Relaxed structures: MgS/ZnS on Zn0.4375Mg0.5625S(110)

Each layer is strained to the substrate's lattice, and an alloy is one quasirandom cell.

Bulk MgS, strained in its (110) plane (MgS), relaxed in r2SCAN+rVV10:
{"group": "Imm2", "cell": {"a": 3.907, "b": 4.086, "c": 5.526}, "sites": [["Mg", "2a", 0, 0, 0.0049], ["S", "2b", 0, 0.5, 0.2451]]}

A superlattice of the two layers (8 Mg, 16 S and 8 Zn atoms), relaxed in r2SCAN:
32
Lattice="3.9075 0 0 0 5.526 0 0 0 31.2359" pbc="T T T"
S 1.954 4.087 1.034
Mg 0 5.525 1.043
S 0 1.328 3.085
Mg 1.954 2.759 3.076
Mg 0 0.002 5.121
S 1.954 4.097 5.114
S 0 1.339 7.155
Mg 1.954 2.769 7.152
Mg 0 0.006 9.192
S 1.954 4.102 9.188
S 0 1.334 11.23
Mg 1.954 2.764 11.223
S 1.954 4.09 13.258
Mg 0 5.521 13.268
S 0 1.323 15.31
Mg 1.954 2.761 15.3
Zn 0 0.006 17.251
S 1.954 4.21 17.263
S 0 1.432 19.11
Zn 1.954 2.772 19.117
Zn 0 0 20.977
S 1.954 4.184 20.989
S 0 1.416 22.851
Zn 1.954 2.757 22.857
S 1.954 4.18 24.726
Zn 0 5.52 24.722
S 0 1.422 26.589
Zn 1.954 2.763 26.599
Zn 0 0.009 28.46
S 1.954 4.195 28.468
S 0 1.447 30.316
Zn 1.954 2.77 30.328
